Relaxed surfaces of Sm2Ta3O8S2 (Pnnm)

Miller indices refer to the conventional cell with roughly a = 9.8 Å, b = 11.5 Å, c = 7.6 Å. A slab's termination, or an adsorbate's site, needn't be the most stable one. Unless it was free, the lattice is the bulk crystal's, which may come from another functional.

A (010) slab with F added as an adsorbate (1 F, 32 O, 8 S, 8 Sm and 12 Ta atoms), relaxed in r2SCAN with the first 30 atoms held:
61
Lattice="7.5222 0 0 0 9.813 0 0 0 26.5119" pbc="T T F"
O 1.939 6.87 6.128
O 5.583 6.87 6.128
S 3.761 0.33 7.139
S 0 0.119 7.426
O 1.789 4.248 7.407
O 5.733 4.248 7.407
Sm 0 2.77 7.694
Sm 3.761 3.085 7.661
Ta 1.878 6.214 7.708
Ta 5.644 6.214 7.708
O 3.761 5.948 8.3
O 0 6.291 8.324
Ta 2.152 0.006 8.993
Ta 5.37 0.006 8.993
O 1.973 2.097 9.002
O 5.549 2.097 9.002
O 2.056 7.878 9.046
O 5.467 7.878 9.046
O 0 3.502 9.885
O 3.761 3.649 9.95
Ta 1.871 3.534 10.424
Ta 5.651 3.534 10.424
O 1.823 5.423 10.36
O 5.7 5.423 10.36
S 0 0.085 10.631
Sm 3.761 6.847 10.607
Sm 0 7.038 10.568
S 3.761 0.122 10.832
O 1.865 2.731 12.05
O 5.657 2.731 12.05
O 1.889 7.57 12.035
O 5.626 7.599 12.062
S 0.024 4.902 13.247
Sm 0.016 1.876 13.321
S 3.765 4.905 13.289
Sm 3.74 1.976 13.372
O 5.611 0.442 13.515
O 1.901 0.359 13.623
Ta 1.877 8.29 13.709
Ta 5.629 8.395 13.721
O 3.748 8.26 14.208
O 7.519 8.326 14.183
O 1.838 2.843 14.849
O 5.673 2.846 14.844
Ta 5.724 4.783 14.877
O 5.671 6.749 15.047
Ta 1.793 4.755 15.1
O 1.83 6.772 15.114
O 0.013 1.132 15.58
O 3.739 1.208 15.6
O 5.618 9.062 15.979
Ta 5.64 1.195 16.142
Ta 1.874 1.126 16.231
Sm 3.856 7.569 16.482
Sm 7.413 7.635 16.486
O 1.893 8.989 16.527
S 3.739 4.791 16.62
S 7.497 4.807 16.715
O 5.662 1.521 17.829
O 1.847 1.805 17.805
F 5.638 7.3 17.869

A (010) slab (32 O, 8 S, 8 Sm and 12 Ta atoms), relaxed in r2SCAN with the first 30 atoms held:
60
Lattice="7.5222 0 0 0 9.813 0 0 0 26.5119" pbc="T T F"
O 1.939 6.87 6.128
O 5.583 6.87 6.128
S 3.761 0.33 7.139
S 0 0.119 7.426
O 1.789 4.248 7.407
O 5.733 4.248 7.407
Sm 0 2.77 7.694
Sm 3.761 3.085 7.661
Ta 1.878 6.214 7.708
Ta 5.644 6.214 7.708
O 3.761 5.948 8.3
O 0 6.291 8.324
Ta 2.152 0.006 8.993
Ta 5.37 0.006 8.993
O 1.973 2.097 9.002
O 5.549 2.097 9.002
O 2.056 7.878 9.046
O 5.467 7.878 9.046
O 0 3.502 9.885
O 3.761 3.649 9.95
Ta 1.871 3.534 10.424
Ta 5.651 3.534 10.424
O 1.823 5.423 10.36
O 5.7 5.423 10.36
S 0 0.085 10.631
Sm 3.761 6.847 10.607
Sm 0 7.038 10.568
S 3.761 0.122 10.832
O 1.865 2.731 12.05
O 5.657 2.731 12.05
O 1.896 7.637 11.961
O 5.626 7.637 11.961
S 7.521 5.028 13.18
Sm 0 1.944 13.405
Sm 3.761 2.133 13.443
S 3.76 4.991 13.38
Ta 1.889 8.441 13.588
Ta 5.632 8.441 13.588
O 1.938 0.516 13.653
O 5.584 0.516 13.653
O 3.761 8.407 14.125
O 0 8.554 14.063
O 1.707 2.972 14.963
O 5.814 2.972 14.964
Ta 1.609 4.912 15.019
Ta 5.912 4.912 15.019
O 1.789 7.002 15.009
O 5.733 7.003 15.01
O -0.001 1.044 15.71
O 3.761 1.384 15.686
Ta 1.883 1.306 16.303
Ta 5.638 1.306 16.304
Sm 3.761 7.674 16.315
Sm 7.521 7.987 16.349
S 3.76 5.024 16.587
O 1.971 9.153 16.601
O 5.55 9.154 16.604
S 0 5.234 16.873
O 1.824 1.961 17.883
O 5.697 1.962 17.884
